Relaxed crystal structures

Sr2Bi2O2Te3 (C2/m), relaxed in r2SCAN+rVV10:
{"group": "C2/m", "cell": {"a": 14.252, "b": 4.277, "c": 9.655, "beta": 121.14}, "sites": [["Sr", "4i", 0.1215, 0, 0.41], ["Bi", "4i", 0.3103, 0, 0.8599], ["O", "4i", 0.3119, 0, 0.6416], ["Te", "2a", 0, 0, 0], ["Te", "4i", 0.3724, 0, 0.2791]]}

SrPbO2 (P21/c), relaxed in r2SCAN+rVV10:
{"group": "P2_1/c", "cell": {"a": 10.195, "b": 5.332, "c": 5.224, "beta": 88.72}, "sites": [["Sr", "4e", 0.3738, 0.0033, 0.2544], ["Pb", "4e", 0.1311, 0.0002, 0.7633], ["O", "4e", 0.3775, 0.9899, 0.7531], ["O", "4e", 0.144, 0.0933, 0.3499]]}

Cs5BiO (Immm), relaxed in r2SCAN+rVV10:
{"group": "Immm", "cell": {"a": 6.324, "b": 8.114, "c": 11.729}, "sites": [["Cs", "2a", 0, 0, 0], ["Cs", "8l", 0, 0.2505, 0.3452], ["Bi", "2d", 0.5, 0, 0.5], ["O", "2b", 0, 0.5, 0.5]]}
